Relaxed point defects in MgCdSn2P4 (I-4)

Each is one defect in a periodic cell, named by the atoms that it adds and removes. Nearby atoms may have rearranged, and its site needn't be the most stable one. Unless it was free, the lattice is the bulk crystal's, which may come from another functional.

One P vacancy (Cd6Mg6P23Sn12, charge +3), relaxed in r2SCAN:
47
Lattice="2.9591 -8.8772 -5.7689 2.9591 8.8772 -5.7689 8.8772 -2.9591 5.7689" pbc="T T T"
Cd 5.88 -3.047 -8.71
P 7.49 -1.53 -7.264
P 4.409 -4.465 -7.18
P 4.413 1.408 -7.247
Sn 5.655 -0.401 -6.122
Mg 2.964 2.918 -5.772
Sn 5.854 -5.913 -5.728
Mg 8.859 -2.989 -5.701
P 4.432 -7.444 -4.355
P 13.299 -4.458 -4.37
P 10.419 -1.52 -4.39
P 4.534 4.397 -4.423
P 7.357 -4.467 -4.329
P 4.45 -1.485 -4.297
Sn 5.924 -8.853 -2.939
Cd 2.97 -5.935 -2.906
Sn 5.934 -2.996 -2.907
Sn 11.81 -3.034 -2.937
Cd 2.902 0.084 -2.909
Cd 8.868 -5.943 -2.843
Cd 9.189 -0.256 -2.612
Sn 5.686 3.297 -2.571
P 10.399 -10.313 -1.406
P 7.364 -7.49 -1.399
P 4.43 -4.406 -1.435
P 10.353 -4.401 -1.41
P 1.496 -1.494 -1.447
P 7.345 -1.51 -1.435
P 4.43 1.535 -1.409
P 10.42 1.555 -1.411
P 7.471 4.46 -1.401
Mg 6.196 -5.669 -0.219
Sn 8.92 -8.877 0.001
Mg 11.79 -5.936 0.005
Sn 3.008 -2.89 -0.024
Sn 8.875 -2.936 0.013
Mg 5.937 0.037 -0.005
Sn 8.869 2.904 0.044
P 10.323 -7.392 1.448
P 4.428 -1.423 1.408
P 10.3 -1.414 1.407
P 7.454 -4.407 1.484
P 7.408 1.46 1.453
Sn 8.918 -5.902 2.876
Cd 5.944 -2.857 2.866
Sn 8.867 0.012 2.897
Mg 8.875 -2.99 5.738

One P vacancy (Cd6Mg6P23Sn12, charge -3), loosely relaxed in r2SCAN:
47
Lattice="2.9591 -8.8772 -5.7689 2.9591 8.8772 -5.7689 8.8772 -2.9591 5.7689" pbc="T T T"
Cd 5.966 -3.028 -8.672
Sn 8.853 -0.081 -8.647
Cd 5.839 2.948 -8.552
P 4.389 -4.466 -7.169
P 7.366 -1.467 -7.201
P 4.406 1.359 -7.123
Mg 8.848 -2.944 -5.788
Sn 11.816 -0.04 -5.774
Mg 3.006 2.983 -5.787
Mg 2.972 8.848 -5.762
Sn 5.873 -5.951 -5.727
Mg 2.965 -2.898 -5.742
Sn 5.904 5.857 -5.744
Sn 6.196 0.244 -5.559
Mg 8.829 2.602 -5.495
P 4.418 -7.431 -4.277
P 7.329 -4.426 -4.325
P 13.298 -4.449 -4.329
P 4.559 -1.495 -4.35
P 10.343 -1.472 -4.333
P 4.555 4.344 -4.306
Cd 8.818 0.554 -3.396
Sn 6.145 2.668 -3.013
Cd 8.871 -5.922 -2.888
Sn 11.841 -2.925 -2.905
Cd 3.034 -0.011 -2.886
Cd 8.835 5.848 -2.872
Sn 5.896 -2.984 -2.823
P 7.443 -1.37 -1.616
P 10.382 -10.351 -1.443
P 7.37 -7.463 -1.449
P 10.353 -4.373 -1.429
P 1.49 -1.532 -1.442
P 10.359 1.524 -1.425
P 4.423 1.571 -1.398
P 7.321 4.388 -1.394
P 4.506 -4.521 -1.287
Sn 8.833 -2.861 -0.077
Mg 5.909 0.009 -0.078
Sn 8.886 3.005 -0.019
P 7.396 -4.471 1.338
P 10.308 -7.372 1.422
P 4.424 -1.472 1.385
P 10.338 -1.455 1.416
P 7.441 1.459 1.403
Sn 8.84 -5.895 2.87
Sn 8.882 -0.001 2.875

One P vacancy (Cd6Mg6P23Sn12, charge -1), loosely relaxed in r2SCAN:
47
Lattice="2.9591 -8.8772 -5.7689 2.9591 8.8772 -5.7689 8.8772 -2.9591 5.7689" pbc="T T T"
Cd 5.948 -3.068 -8.718
Sn 8.848 -0.079 -8.684
Cd 5.855 2.91 -8.663
P 7.361 -1.496 -7.285
P 4.403 -4.475 -7.196
P 4.391 1.415 -7.171
Sn 5.947 -5.944 -5.828
Mg 14.786 -2.956 -5.767
Mg 3.009 -2.888 -5.763
Mg 8.783 -2.921 -5.791
Sn 5.874 5.892 -5.769
Sn 6.223 0.222 -5.744
Mg 2.995 2.949 -5.738
Mg 8.737 2.878 -5.721
P 4.489 -7.42 -4.366
P 10.367 -1.497 -4.37
P 4.592 -1.414 -4.429
P 7.343 -4.436 -4.348
P 13.29 -4.422 -4.311
P 4.584 4.322 -4.315
Sn 6.298 2.825 -3.006
Cd 8.817 -5.941 -2.862
Sn 5.866 -2.973 -2.933
Sn 11.831 -2.957 -2.86
Cd 3.051 -0.007 -2.912
Cd 8.832 5.921 -2.847
Cd 9.074 -0.139 -2.661
P 1.473 -1.49 -1.451
P 4.531 1.586 -1.52
P 10.354 -10.307 -1.421
P 7.288 -7.461 -1.395
P 4.418 -4.433 -1.426
P 10.333 -4.411 -1.42
P 7.325 -1.528 -1.431
P 10.382 1.582 -1.365
P 7.342 4.487 -1.342
Sn 8.862 -8.852 -0.002
Sn 8.824 -2.979 0.012
Mg 5.867 0.051 -0.044
Sn 8.828 3.047 0.029
P 10.326 -7.347 1.403
P 7.353 -4.5 1.427
P 4.415 -1.469 1.375
P 10.289 -1.483 1.431
P 7.41 1.469 1.421
Sn 8.878 -5.902 2.875
Sn 8.859 0.006 2.88

One P vacancy (Cd6Mg6P23Sn12, charge +2, atomic moments summing to 0.5 μB), loosely relaxed in r2SCAN:
47
Lattice="2.9591 -8.8772 -5.7689 2.9591 8.8772 -5.7689 8.8772 -2.9591 5.7689" pbc="T T T"
Cd 5.877 -2.994 -8.664
Sn 8.856 -0.018 -8.67
Cd 5.892 2.932 -8.66
P 4.421 -4.481 -7.188
P 7.424 -1.497 -7.237
P 4.42 1.403 -7.21
Sn 5.941 -0.055 -5.817
Sn 5.862 -5.919 -5.724
Mg 8.837 -2.962 -5.749
P 13.295 -4.451 -4.366
P 4.481 -1.489 -4.357
P 10.424 -1.541 -4.399
P 4.486 4.397 -4.427
P 4.443 -7.443 -4.337
P 7.357 -4.451 -4.339
Cd 8.867 -5.937 -2.868
Sn 5.901 -2.977 -2.924
Sn 11.843 -3.016 -2.895
Cd 2.937 -0.003 -2.932
Cd 9.124 -0.249 -2.691
Sn 5.658 3.267 -2.579
P 10.376 1.539 -1.455
P 10.39 -10.321 -1.415
P 7.367 -7.49 -1.416
P 4.431 -4.416 -1.439
P 10.36 -4.416 -1.424
P 1.474 -1.514 -1.44
P 7.341 -1.519 -1.443
P 4.413 1.496 -1.402
P 7.454 4.441 -1.406
Mg 6.166 -5.708 -0.217
Sn 8.91 -8.876 -0.001
Mg 11.834 -5.914 -0.017
Sn 2.996 -2.916 -0.021
Sn 8.889 -2.944 -0.008
Mg 5.935 0.015 -0.002
Mg 11.82 -0.048 -0.045
Sn 8.873 2.909 0.04
P 10.339 -7.38 1.416
P 4.411 -1.432 1.411
P 10.316 -1.444 1.415
P 7.416 1.446 1.447
P 7.452 -4.42 1.456
Sn 8.913 -5.919 2.859
Cd 5.937 -2.881 2.856
Sn 8.879 -0.004 2.893
Mg 8.879 -2.982 5.749

One P vacancy (Cd6Mg6P23Sn12, charge -2, atomic moments summing to 0.5 μB), relaxed in r2SCAN:
47
Lattice="2.9591 -8.8772 -5.7689 2.9591 8.8772 -5.7689 8.8772 -2.9591 5.7689" pbc="T T T"
Cd 5.946 -3.044 -8.7
Sn 8.868 -0.079 -8.663
Cd 5.865 2.933 -8.598
P 7.383 -1.501 -7.255
P 4.404 -4.476 -7.183
P 4.418 1.38 -7.141
Sn 5.923 -5.947 -5.778
Mg 2.984 -2.902 -5.755
Mg 8.832 -2.917 -5.763
Sn 11.821 -0.011 -5.77
Mg 2.98 2.953 -5.787
Sn 5.898 5.861 -5.754
Mg 2.976 8.86 -5.762
Sn 6.226 0.185 -5.661
Mg 8.749 2.665 -5.521
P 4.581 -1.474 -4.386
P 4.469 -7.426 -4.32
P 7.342 -4.429 -4.333
P 13.288 -4.418 -4.318
P 10.342 -1.442 -4.328
P 4.556 4.322 -4.321
Cd 8.744 0.36 -3.174
Sn 6.23 2.785 -2.978
Cd 8.843 -5.937 -2.87
Sn 5.883 -2.994 -2.856
Sn 11.822 -2.92 -2.875
Cd 3.048 -0.01 -2.91
Cd 8.851 5.88 -2.861
P 7.4 -1.425 -1.562
P 4.491 1.574 -1.463
P 10.376 -10.334 -1.426
P 7.324 -7.455 -1.405
P 10.343 -4.392 -1.425
P 1.497 -1.518 -1.445
P 10.343 1.54 -1.429
P 4.488 -4.509 -1.317
P 7.345 4.454 -1.346
Sn 8.825 -2.907 -0.055
Mg 5.902 0.013 -0.064
Sn 8.874 3.022 0.007
P 10.322 -7.363 1.419
P 7.377 -4.49 1.372
P 4.428 -1.48 1.381
P 10.31 -1.474 1.423
P 7.429 1.462 1.412
Sn 8.859 -5.895 2.874
Sn 8.871 0 2.88

One Mg vacancy (Cd6Mg5P24Sn12, charge -2), loosely relaxed in r2SCAN:
47
Lattice="2.9591 -8.8772 -5.7689 2.9591 8.8772 -5.7689 8.8772 -2.9591 5.7689" pbc="T T T"
Cd 5.865 -2.889 -8.746
P 4.435 -4.455 -7.229
P 7.405 -1.433 -7.215
P 4.416 1.439 -7.214
Sn 5.865 -5.942 -5.753
Mg 2.96 -2.981 -5.771
Mg 8.875 -2.953 -5.797
Sn 5.899 -0.005 -5.775
P 4.389 -7.57 -4.535
P 13.361 -4.287 -4.499
P 7.352 -4.419 -4.365
P 10.39 -1.503 -4.355
P 4.482 4.419 -4.353
P 4.448 -1.491 -4.317
P 7.353 1.495 -4.345
Cd 3.021 -6.009 -2.992
Sn 5.878 -8.834 -2.95
Cd 8.868 -5.926 -2.887
Sn 5.914 -2.973 -2.889
Sn 11.87 -3.004 -2.941
Cd 8.889 -0.005 -2.885
Sn 5.912 2.963 -2.878
Cd 2.872 -0.054 -2.783
P 7.363 -7.442 -1.429
P 4.453 -4.436 -1.449
P 10.381 -4.405 -1.431
P 7.373 -1.523 -1.416
P 4.449 1.52 -1.416
P 10.376 1.515 -1.423
P 7.396 4.391 -1.419
P 10.513 -10.391 -1.268
P 1.338 -1.442 -1.244
Sn 8.902 -8.909 -0.044
Mg 5.932 -5.913 0.011
Sn 8.886 -2.967 0.012
Sn 2.95 -2.94 -0.034
Mg 5.9 -0.003 0.016
Mg 11.831 -0.012 0.001
Sn 8.921 2.983 0.042
P 10.313 -7.389 1.426
P 10.314 -1.463 1.447
P 7.44 1.457 1.421
P 7.45 -4.462 1.453
P 4.418 -1.488 1.456
Sn 8.941 -5.893 2.94
Sn 8.828 -0.029 2.932
Cd 6.002 -2.901 2.976

One Mg vacancy (Cd6Mg5P24Sn12, charge -1, atomic moments summing to 0.5 μB), loosely relaxed in r2SCAN:
47
Lattice="2.9591 -8.8772 -5.7689 2.9591 8.8772 -5.7689 8.8772 -2.9591 5.7689" pbc="T T T"
Cd 5.875 -2.879 -8.752
P 4.447 -4.44 -7.227
P 7.393 -1.43 -7.213
P 4.419 1.441 -7.213
Sn 5.882 -5.936 -5.753
Mg 2.96 -2.976 -5.768
Mg 8.867 -2.955 -5.794
Sn 5.89 -0.003 -5.764
Sn 11.84 -0.016 -5.755
Mg 8.889 2.955 -5.755
P 4.391 -7.57 -4.56
P 13.366 -4.26 -4.528
P 7.351 -4.415 -4.357
P 4.48 4.419 -4.354
P 4.449 -1.499 -4.315
P 10.38 -1.512 -4.341
P 7.35 1.494 -4.346
Cd 3.021 -6.02 -2.984
Sn 5.865 -8.83 -2.93
Cd 8.873 -5.918 -2.889
Sn 5.912 -2.972 -2.876
Sn 11.873 -3.004 -2.928
Cd 8.875 0 -2.878
Sn 5.909 2.954 -2.873
Cd 2.886 -0.049 -2.796
Cd 8.927 5.916 -2.833
P 4.449 -4.445 -1.451
P 7.381 -7.443 -1.436
P 10.385 -4.409 -1.432
P 7.378 -1.525 -1.413
P 4.451 1.515 -1.414
P 10.375 1.514 -1.428
P 7.384 4.383 -1.412
P 10.425 -10.368 -1.334
P 1.363 -1.438 -1.256
Sn 2.957 -2.951 -0.017
Sn 8.891 -2.967 0.008
Mg 5.914 -0.001 0.016
Mg 11.834 -0.007 -0.006
Sn 8.926 2.975 0.042
P 10.329 -7.384 1.441
P 7.458 -4.476 1.437
P 10.327 -1.466 1.44
P 7.445 1.454 1.436
P 4.411 -1.468 1.458
Sn 8.938 -5.892 2.948
Sn 8.873 -0.024 2.933

One Cd vacancy (Cd5Mg6P24Sn12, charge -2), loosely relaxed in r2SCAN:
47
Lattice="2.9591 -8.8772 -5.7689 2.9591 8.8772 -5.7689 8.8772 -2.9591 5.7689" pbc="T T T"
Cd 5.929 -2.965 -8.646
P 4.577 1.517 -7.354
P 4.427 -4.48 -7.171
P 7.432 -1.446 -7.184
Mg 3.046 2.91 -5.869
Mg 8.885 -2.959 -5.767
Sn 5.868 0.02 -5.819
Mg 3.009 -8.788 -5.672
Sn 5.889 -5.972 -5.716
P 7.366 -4.415 -4.352
P 4.482 -1.51 -4.352
P 7.357 1.496 -4.371
P 4.48 4.42 -4.369
P 13.281 -4.41 -4.334
P 10.414 -1.519 -4.348
P 4.401 -7.264 -4.175
Sn 5.878 -8.848 -2.924
Cd 8.866 -5.912 -2.866
Sn 5.877 -3.009 -2.86
Cd 2.954 -0.026 -2.88
Cd 8.884 -0.003 -2.911
Sn 5.917 2.953 -2.902
Sn 11.876 -2.93 -2.827
P 4.295 -4.482 -1.599
P 10.385 -10.301 -1.402
P 7.368 -7.444 -1.416
P 10.396 -4.421 -1.389
P 1.421 -1.489 -1.391
P 7.38 -1.531 -1.441
P 4.463 1.513 -1.422
P 10.383 1.519 -1.434
P 7.388 4.397 -1.429
Mg 5.83 -5.866 -0.106
Sn 2.999 -2.985 -0.066
Sn 8.874 -2.965 -0.001
Mg 5.926 -0.013 -0.006
Sn 8.898 2.96 0.001
Sn 8.91 -8.813 0.056
Mg 11.785 -6.002 0.097
P 7.4 -4.462 1.394
P 4.392 -1.459 1.414
P 10.347 -1.451 1.394
P 7.441 1.461 1.425
P 10.385 -7.503 1.602
Sn 8.899 -5.925 2.843
Cd 5.932 -2.932 2.886
Sn 8.899 -0.002 2.885

One Cd vacancy (Cd5Mg6P24Sn12, charge -1, atomic moments summing to 0.5 μB), relaxed in r2SCAN:
47
Lattice="2.9591 -8.8772 -5.7689 2.9591 8.8772 -5.7689 8.8772 -2.9591 5.7689" pbc="T T T"
Cd 5.938 -2.961 -8.652
P 4.545 1.542 -7.363
P 4.459 -4.495 -7.177
P 7.432 -1.432 -7.191
Mg 8.876 -2.961 -5.769
Sn 5.879 0.049 -5.842
Mg 3.04 2.905 -5.841
Mg 3.005 -8.801 -5.655
Sn 5.903 -5.995 -5.719
Mg 3.008 -2.998 -5.717
Sn 11.841 -0.007 -5.728
P 7.354 -4.417 -4.353
P 4.514 -1.48 -4.351
P 7.366 1.5 -4.384
P 4.484 4.426 -4.371
P 13.276 -4.412 -4.328
P 10.405 -1.54 -4.322
P 4.406 -7.268 -4.183
Sn 5.887 -8.849 -2.931
Cd 8.854 -5.923 -2.877
Sn 5.885 -3.003 -2.852
Cd 2.961 -0.018 -2.885
Cd 8.875 -0.003 -2.913
Sn 5.923 2.954 -2.911
Sn 11.878 -2.953 -2.803
Sn 11.817 2.979 -2.835
P 4.269 -4.479 -1.628
P 10.397 -10.327 -1.4
P 7.369 -7.444 -1.409
P 10.376 -4.449 -1.39
P 1.443 -1.476 -1.376
P 7.389 -1.529 -1.434
P 4.475 1.512 -1.436
P 10.364 1.5 -1.406
P 7.383 4.396 -1.426
Mg 5.818 -5.878 -0.116
Sn 3.011 -2.981 -0.051
Sn 8.882 -2.971 0.003
Mg 5.928 -0.008 -0.008
Sn 8.881 2.961 0.017
P 7.405 -4.486 1.385
P 4.412 -1.463 1.42
P 10.335 -1.456 1.408
P 7.434 1.454 1.435
P 10.324 -7.379 1.499
Cd 5.93 -2.952 2.894
Sn 8.899 0 2.895

One Sn vacancy (Cd6Mg6P24Sn11, charge -4), relaxed in r2SCAN:
47
Lattice="2.9591 -8.8772 -5.7689 2.9591 8.8772 -5.7689 8.8772 -2.9591 5.7689" pbc="T T T"
Cd 6.019 -3.109 -8.781
Sn 8.867 -0.044 -8.66
Cd 5.895 2.966 -8.574
P 4.426 -4.486 -7.177
P 7.435 -1.528 -7.223
P 4.431 1.416 -7.106
Mg 8.981 -3.102 -5.897
Sn 5.957 -6.06 -5.836
Mg 2.973 -2.959 -5.771
Mg 14.779 -2.957 -5.758
Sn 11.816 -0.011 -5.767
Sn 6.093 0.021 -5.707
Mg 8.738 2.87 -5.652
Mg 3.077 3.075 -5.665
Sn 5.778 5.899 -5.711
P 7.332 -4.43 -4.39
P 4.499 -1.495 -4.37
P 4.426 -7.417 -4.29
P 13.319 -4.441 -4.297
P 10.394 -1.545 -4.344
P 7.179 1.582 -4.18
P 4.708 4.299 -4.221
Cd 8.839 0.092 -3.003
Cd 8.86 -5.926 -2.929
Sn 5.909 -2.98 -2.892
Sn 11.892 -2.956 -2.866
Sn 11.8 2.979 -2.855
Cd 3.094 0.095 -2.799
Cd 8.731 5.855 -2.783
P 4.573 1.735 -1.577
P 7.267 4.175 -1.593
P 1.458 -1.446 -1.48
P 10.36 -10.313 -1.446
P 7.351 -7.417 -1.41
P 4.442 -4.37 -1.377
P 10.368 -4.4 -1.429
P 7.376 -1.493 -1.444
P 10.381 1.5 -1.39
Mg 5.818 0.119 -0.125
Sn 8.836 3.086 -0.077
Sn 8.852 -2.942 0.002
P 10.302 -7.368 1.435
P 7.397 -4.452 1.424
P 4.413 -1.438 1.371
P 10.333 -1.447 1.409
P 7.447 1.47 1.374
Sn 8.88 0.025 2.863

One Sn vacancy (Cd6Mg6P24Sn11, charge -3, atomic moments summing to 0.5 μB), relaxed in r2SCAN:
47
Lattice="2.9591 -8.8772 -5.7689 2.9591 8.8772 -5.7689 8.8772 -2.9591 5.7689" pbc="T T T"
Mg 5.913 -0.01 -11.516
Cd 6.022 -3.093 -8.668
Sn 8.871 -0.041 -8.657
Cd 5.902 2.967 -8.603
P 4.422 -4.496 -7.161
P 7.452 -1.503 -7.178
P 4.425 1.411 -7.158
Mg 8.992 -3.103 -5.873
Sn 5.959 -6.058 -5.825
Mg 2.97 -2.946 -5.774
Sn 11.822 -0.014 -5.767
Sn 6.031 0.036 -5.729
Mg 8.792 2.908 -5.699
Mg 3.01 2.972 -5.721
Sn 5.874 5.889 -5.737
P 7.337 -4.432 -4.393
P 4.484 -1.477 -4.363
P 4.438 -7.425 -4.294
P 13.334 -4.466 -4.291
P 10.368 -1.512 -4.333
P 7.182 1.643 -4.254
P 4.621 4.292 -4.314
Cd 8.863 -5.925 -2.932
Sn 5.926 -2.961 -2.919
Sn 11.869 -2.967 -2.887
Cd 8.801 0.116 -2.942
Sn 11.815 2.97 -2.863
Cd 3.085 0.087 -2.76
Cd 8.758 5.853 -2.759
P 4.569 1.755 -1.586
P 7.274 4.184 -1.584
P 10.374 -10.321 -1.43
P 7.365 -7.427 -1.417
P 4.473 -4.381 -1.418
P 10.361 -4.398 -1.434
P 1.471 -1.49 -1.44
P 7.36 -1.486 -1.434
P 10.373 1.518 -1.386
Mg 5.806 0.129 -0.125
Sn 8.825 3.079 -0.062
Sn 8.851 -2.942 0
P 10.31 -7.368 1.426
P 7.407 -4.446 1.434
P 10.319 -1.476 1.44
P 4.431 -1.446 1.395
P 7.442 1.462 1.375
Sn 8.873 0.023 2.87

One interstitial P atom (Cd6Mg6P25Sn12, charge +1), loosely relaxed in r2SCAN:
49
Lattice="2.9591 -8.8772 -5.7689 2.9591 8.8772 -5.7689 8.8772 -2.9591 5.7689" pbc="T T T"
Mg 5.908 -0.171 -11.401
Cd 7.009 -2.925 -8.604
Cd 5.876 2.947 -8.64
P 3.982 -4.494 -7.226
P 7.656 -1.183 -7.064
P 4.337 1.555 -7.091
Sn 5.826 -5.838 -5.893
Mg 8.938 -2.938 -5.754
Sn 5.861 0.062 -5.774
Sn 11.802 -0.014 -5.744
P 4.805 4.318 -4.565
P 7.336 -4.391 -4.482
P 4.439 -7.378 -4.402
P 4.438 -1.478 -4.4
P 7.446 1.411 -4.37
P 10.407 -1.527 -4.296
P 13.108 -4.628 -4.132
P 1.766 5.168 -3.36
Sn 6.019 -8.723 -2.964
Cd 8.854 -5.845 -2.964
Sn 5.937 -2.939 -3.002
Sn 6.012 2.864 -2.957
Cd 2.864 -0.021 -2.935
Sn 11.786 2.953 -2.874
Cd 8.786 5.874 -2.899
Cd 8.897 -0.056 -2.844
Sn 11.781 -2.909 -2.734
P 4.553 -4.422 -1.557
P 4.341 1.583 -1.561
P 7.286 -1.485 -1.459
P 7.293 4.379 -1.458
P 7.467 -7.368 -1.439
P 10.234 -4.341 -1.41
P 1.45 -1.546 -1.413
P 10.32 1.537 -1.41
P 10.245 -10.521 -1.278
Sn 3.139 -2.934 -0.158
Mg 5.787 0.064 -0.122
Mg 5.922 -5.929 -0.034
Sn 8.735 -2.921 0.007
Sn 8.725 2.904 -0.026
Mg 11.64 -5.797 0.064
Mg 11.68 0.16 0.188
P 7.372 -4.469 1.438
P 10.189 -1.466 1.445
P 4.437 -1.421 1.388
P 7.278 1.408 1.398
P 10.276 -7.39 1.454
Sn 8.573 -0.2 2.889

One interstitial P atom (Cd6Mg6P25Sn12, charge +3), loosely relaxed in r2SCAN:
49
Lattice="2.9591 -8.8772 -5.7689 2.9591 8.8772 -5.7689 8.8772 -2.9591 5.7689" pbc="T T T"
Sn 8.86 -0.022 -8.631
Cd 5.925 2.937 -8.633
Cd 5.904 -2.975 -8.412
P 4.454 1.423 -7.181
P 4.377 -4.52 -7.136
P 7.43 -1.432 -7.121
Mg 2.97 -2.932 -5.778
Mg 8.875 2.909 -5.798
Sn 5.896 -5.912 -5.702
Mg 8.873 -2.954 -5.717
Sn 5.914 -0.016 -5.714
P 13.354 -4.551 -4.443
P 4.365 4.51 -4.43
P 4.473 -7.433 -4.307
P 7.363 -4.414 -4.327
P 4.457 -1.519 -4.305
P 10.447 -1.495 -4.33
P 7.357 1.526 -4.31
Cd 8.803 -0.111 -2.955
Cd 8.828 -5.907 -2.852
Sn 5.945 -2.954 -2.88
Cd 3.006 0.07 -2.925
Cd 8.893 5.873 -2.878
Sn 11.842 -2.94 -2.842
Sn 5.861 2.901 -2.841
P 10.352 -10.341 -1.457
P 4.505 -4.445 -1.459
P 7.303 4.435 -1.46
P 7.37 -7.46 -1.427
P 10.384 -4.419 -1.439
P 1.374 -1.709 -1.352
P 7.375 -1.503 -1.391
P 4.408 1.504 -1.354
P 10.46 1.69 -1.347
Mg 11.84 -11.711 -0.016
Sn 8.882 -8.89 -0.049
Sn 3.154 -3.02 0.041
Sn 8.887 -2.964 -0.036
Mg 11.798 -0.15 -0.005
Mg 5.902 -0.013 0.023
Sn 8.649 2.978 0.028
P 11.824 2.966 0.013
P 7.396 -4.448 1.346
P 10.389 -7.448 1.356
P 4.433 -1.461 1.48
P 10.273 -1.495 1.462
P 7.364 1.437 1.475
Sn 8.891 -5.95 2.614
Sn 8.854 0 2.895

One interstitial P atom (Cd6Mg6P25Sn12, charge -1), relaxed in r2SCAN:
49
Lattice="2.9591 -8.8772 -5.7689 2.9591 8.8772 -5.7689 8.8772 -2.9591 5.7689" pbc="T T T"
Cd 5.887 -2.879 -8.686
P 4.487 -4.51 -7.257
P 7.436 -1.44 -7.174
P 4.458 1.629 -7.016
Mg 3.079 -2.882 -5.95
Sn 5.884 -5.974 -5.76
Sn 5.971 0.048 -5.781
Mg 8.886 2.951 -5.75
Mg 8.848 -2.957 -5.734
Mg 2.965 3.05 -5.557
P 4.433 -7.563 -4.412
P 4.508 -1.47 -4.399
P 10.375 -1.466 -4.359
P 7.33 -4.447 -4.333
P 7.368 1.548 -4.301
P 4.563 4.479 -4.234
P 13.11 -4.179 -4.027
Sn 5.939 -8.927 -2.91
Cd 2.986 -5.972 -2.947
Sn 5.906 -2.942 -2.906
Cd 3.001 0.015 -2.921
Cd 8.831 0.02 -2.922
Sn 5.972 2.994 -2.808
Cd 8.908 5.843 -2.844
Cd 8.777 -5.866 -2.732
Sn 11.763 -2.677 -2.661
P 10.854 1.155 -1.884
P 4.492 -4.441 -1.464
P 1.555 -1.57 -1.53
P 10.424 -10.425 -1.401
P 7.34 -7.495 -1.371
P 10.33 -4.297 -1.37
P 7.359 -1.486 -1.428
P 4.471 1.515 -1.417
P 7.375 4.43 -1.322
P 10.849 2.44 -0.162
Sn 8.924 -8.943 -0.038
Sn 2.998 -3.003 -0.027
Sn 8.809 -2.925 0.049
Mg 5.897 0.002 0.02
Mg 11.741 5.586 -0.028
Sn 8.638 3.157 0.427
P 10.564 -7.44 1.143
P 7.468 -4.509 1.436
P 4.451 -1.524 1.429
P 10.282 -1.449 1.441
P 7.264 1.437 1.607
Sn 9.137 -6.017 2.618
Sn 8.852 -0.02 2.918

One interstitial P atom (Cd6Mg6P25Sn12, charge -3), loosely relaxed in r2SCAN:
49
Lattice="2.9591 -8.8772 -5.7689 2.9591 8.8772 -5.7689 8.8772 -2.9591 5.7689" pbc="T T T"
Cd 6.123 -3.006 -8.431
P 4.503 -4.513 -7.087
P 4.474 1.493 -7.082
P 7.593 -1.458 -7.031
Mg 3.017 -2.958 -5.8
Sn 5.877 -6.052 -5.701
Mg 8.982 -3.131 -5.712
Sn 5.977 -0.005 -5.731
Mg 8.797 3.033 -5.659
Mg 2.957 8.651 -5.695
P 4.347 4.517 -4.495
P 10.54 -1.648 -4.382
P 7.346 -4.516 -4.329
P 4.469 -1.474 -4.334
P 7.303 1.535 -4.278
P 4.508 -7.607 -4.241
P 11.742 -6.017 -4.074
P 13.364 -4.559 -4.063
Cd 9.023 -0.068 -3.083
Cd 2.819 0.073 -2.973
Sn 5.752 3.117 -3.03
Cd 3.036 -5.955 -2.857
Sn 5.884 -3.034 -2.908
Sn 11.96 -2.961 -2.772
Sn 6.114 -8.888 -2.747
Cd 8.779 -5.92 -2.717
P 10.465 1.495 -1.662
P 7.468 -1.58 -1.616
P 4.358 1.59 -1.573
P 7.35 4.477 -1.644
P 1.495 -1.526 -1.475
P 4.429 -4.373 -1.383
P 10.384 -4.388 -1.379
P 10.618 -10.337 -1.266
P 7.345 -7.416 -1.118
Sn 8.236 2.274 -0.66
Mg 6.189 0.271 -0.529
Mg 11.762 0.075 -0.07
Sn 9.002 -8.95 0.027
Sn 8.867 -2.914 -0.01
Sn 3.101 -2.725 0.179
P 10.437 -7.403 1.403
P 7.451 -4.399 1.426
P 10.22 -1.314 1.36
P 5.081 -0.891 1.597
P 6.508 0.752 1.88
Sn 8.97 -5.901 2.791
Sn 8.818 0.256 2.817
Cd 6.1 -2.834 3.002

One interstitial P atom (Cd6Mg6P25Sn12, charge +2, atomic moments summing to 0.5 μB), loosely relaxed in r2SCAN:
49
Lattice="2.9591 -8.8772 -5.7689 2.9591 8.8772 -5.7689 8.8772 -2.9591 5.7689" pbc="T T T"
Cd 5.876 2.969 -8.652
Cd 7.039 -2.88 -8.59
P 4.101 -4.461 -7.282
P 4.368 1.538 -7.118
P 7.643 -1.166 -7.022
Sn 5.877 -5.87 -5.87
Mg 8.926 -2.932 -5.697
Sn 11.804 0.011 -5.746
Sn 5.842 0.069 -5.732
Mg 2.951 8.752 -5.676
P 4.71 4.282 -4.509
P 4.429 -7.363 -4.403
P 7.31 -4.387 -4.439
P 4.425 -1.487 -4.383
P 7.426 1.438 -4.351
P 10.437 -1.523 -4.296
P 13.133 -4.62 -4.161
Cd 8.852 -5.857 -2.964
Sn 5.892 -2.946 -2.956
Sn 6.005 -8.705 -2.949
Cd 8.887 -0.067 -2.859
Cd 2.862 -0.025 -2.932
Sn 6.005 2.856 -2.894
Sn 11.798 2.958 -2.906
Cd 8.806 5.889 -2.891
Sn 11.786 -2.917 -2.726
P 4.495 -4.423 -1.499
P 7.292 -1.495 -1.46
P 4.358 1.536 -1.526
P 7.451 -7.353 -1.429
P 10.241 -4.357 -1.421
P 1.427 -1.538 -1.42
P 10.336 1.527 -1.448
P 7.296 4.41 -1.428
P 10.264 -10.46 -1.3
Sn 3.066 -2.922 -0.121
Mg 5.795 0.012 -0.089
Sn 8.735 2.88 -0.07
Mg 5.911 -5.918 -0.017
Mg 11.679 -5.804 0.023
Sn 8.738 -2.939 -0.004
Mg 11.675 0.079 0.102
P 10.299 -7.376 1.427
P 7.368 -4.462 1.44
P 10.202 -1.485 1.429
P 4.393 -1.438 1.421
P 7.286 1.414 1.387
P 10.634 2.178 2.271
Sn 8.607 -0.183 2.853
